Relaxed surfaces of K2MgAu9 (P2/m)

Miller indices refer to the conventional cell with roughly a = 5.7 Å, b = 4.5 Å, c = 10.0 Å, beta = 90.4°. A slab's termination, or an adsorbate's site, needn't be the most stable one. Unless it was free, the lattice is the bulk crystal's, which may come from another functional.

A (001) slab (9 Au, 2 K and 1 Mg atoms), relaxed in RPBE with the first 7 atoms held:
12
Lattice="4.5227 0 0 0 5.9071 0 0 0 24.238" pbc="T T F"
Au 0 1.406 6.808
Mg 2.261 5.87 7.246
Au 2.261 2.945 7.38
Au 0 4.548 8.092
Au 2.261 4.656 9.92
K 0 1.654 10.026
Au 0 4.588 11.671
Au 2.261 0.177 12.53
Au 2.261 3.135 12.553
Au 0 1.662 13.434
Au 2.261 1.646 15.153
K 0 4.615 15.289

A (001) slab with O added as an adsorbate (18 Au, 4 K, 2 Mg and 1 O atoms), relaxed in RPBE with the first 14 atoms held:
25
Lattice="4.5227 5.9071 0 -4.5227 5.9071 0 0 0 24.238" pbc="T T F"
K 0 4.61 6.449
K 0 10.517 6.449
Au -2.261 7.543 6.567
Au 2.261 7.543 6.567
Au 0 1.657 8.292
Au 0 7.564 8.292
Au -2.261 3.12 9.174
Au 2.261 3.12 9.174
Au -2.261 6.073 9.174
Au 2.261 6.073 9.174
Au 0 4.588 10.067
Au 0 10.495 10.067
K 0 1.654 11.712
K 0 7.561 11.712
Au 2.201 4.628 11.834
Au -2.212 4.727 11.838
Au 0.025 10.385 13.407
Au 0.06 4.524 13.722
Au 2.153 8.859 14.294
Mg 2.42 5.842 14.524
Au -1.948 8.986 14.616
Mg -2.278 5.677 14.66
Au 0.139 7.099 15.003
Au -0.205 1.717 15.085
O -2.769 7.238 15.678

A (001) slab (18 Au, 4 K and 2 Mg atoms), relaxed in RPBE with the first 14 atoms held:
24
Lattice="4.5227 5.9071 0 -4.5227 5.9071 0 0 0 24.238" pbc="T T F"
K 0 4.61 6.449
K 0 10.517 6.449
Au -2.261 7.543 6.567
Au 2.261 7.543 6.567
Au 0 1.657 8.292
Au 0 7.564 8.292
Au -2.261 3.12 9.174
Au 2.261 3.12 9.174
Au -2.261 6.073 9.174
Au 2.261 6.073 9.174
Au 0 4.588 10.067
Au 0 10.495 10.067
K 0 1.654 11.712
K 0 7.561 11.712
Au -2.261 4.627 11.86
Au 2.261 4.627 11.86
Au 0 4.525 13.663
Au 0 10.431 13.663
Au -2.262 8.822 14.386
Au 2.262 8.822 14.386
Mg -2.261 5.842 14.529
Mg 2.261 5.842 14.529
Au 0 1.38 14.935
Au 0 7.289 14.936
